Relaxed crystal structures

Ni2PdP (I-4), relaxed in r2SCAN:
{"group": "I-4", "cell": {"a": 9.11, "c": 4.547}, "sites": [["Ni", "8g", 0.0376, 0.1306, 0.2185], ["Pd", "8g", 0.0814, 0.6223, 0.0125], ["Ni", "8g", 0.1639, 0.7286, 0.5061], ["P", "8g", 0.0561, 0.2032, 0.732]]}

NbNi12Sb3 (P4/mmm), relaxed in r2SCAN:
{"group": "P4/mmm", "cell": {"a": 3.68, "c": 14.738}, "sites": [["Nb", "1a", 0, 0, 0], ["Ni", "1c", 0.5, 0.5, 0], ["Ni", "1d", 0.5, 0.5, 0.5], ["Ni", "2h", 0.5, 0.5, 0.247], ["Ni", "4i", 0, 0.5, 0.1196], ["Ni", "4i", 0, 0.5, 0.3739], ["Sb", "1b", 0, 0, 0.5], ["Sb", "2g", 0, 0, 0.2491]]}

NbNi12Sb3 (Pmm2), relaxed in r2SCAN:
{"group": "Pmm2", "cell": {"a": 10.417, "b": 4.233, "c": 4.5}, "sites": [["Nb", "1a", 0, 0, 0.655], ["Sb", "1c", 0.5, 0, 0.6707], ["Sb", "2f", 0.2462, 0.5, 0.3239], ["Ni", "2e", 0.2463, 0, 0.6709], ["Ni", "2e", 0.123, 0, 0.1501], ["Ni", "2e", 0.3726, 0, 0.161], ["Ni", "1b", 0, 0.5, 0.305], ["Ni", "1d", 0.5, 0.5, 0.3143], ["Ni", "2f", 0.1231, 0.5, 0.8235], ["Ni", "2f", 0.3733, 0.5, 0.8274]]}

NbNi15Sb4 (P4/mmm), relaxed in r2SCAN:
{"group": "P4/mmm", "cell": {"a": 3.683, "c": 18.429}, "sites": [["Nb", "1a", 0, 0, 0], ["Ni", "1c", 0.5, 0.5, 0], ["Ni", "2e", 0, 0.5, 0.5], ["Ni", "2h", 0.5, 0.5, 0.1976], ["Ni", "2h", 0.5, 0.5, 0.3997], ["Ni", "4i", 0, 0.5, 0.0955], ["Ni", "4i", 0, 0.5, 0.2988], ["Sb", "2g", 0, 0, 0.1989], ["Sb", "2g", 0, 0, 0.3994]]}

NbNi15Sb4 (C2/m), relaxed in r2SCAN:
{"group": "C2/m", "cell": {"a": 21.436, "b": 5.23, "c": 4.479, "beta": 97.87}, "sites": [["Nb", "2a", 0, 0, 0], ["Ni", "2b", 0, 0.5, 0], ["Ni", "4h", 0, 0.2481, 0.5], ["Sb", "4i", 0.5993, 0, 0.729], ["Ni", "4i", 0.0978, 0, 0.718], ["Ni", "8j", 0.0982, 0.2506, 0.2305], ["Sb", "4i", 0.1985, 0, 0.146], ["Ni", "4i", 0.7014, 0, 0.1532], ["Ni", "8j", 0.1999, 0.2532, 0.6403]]}
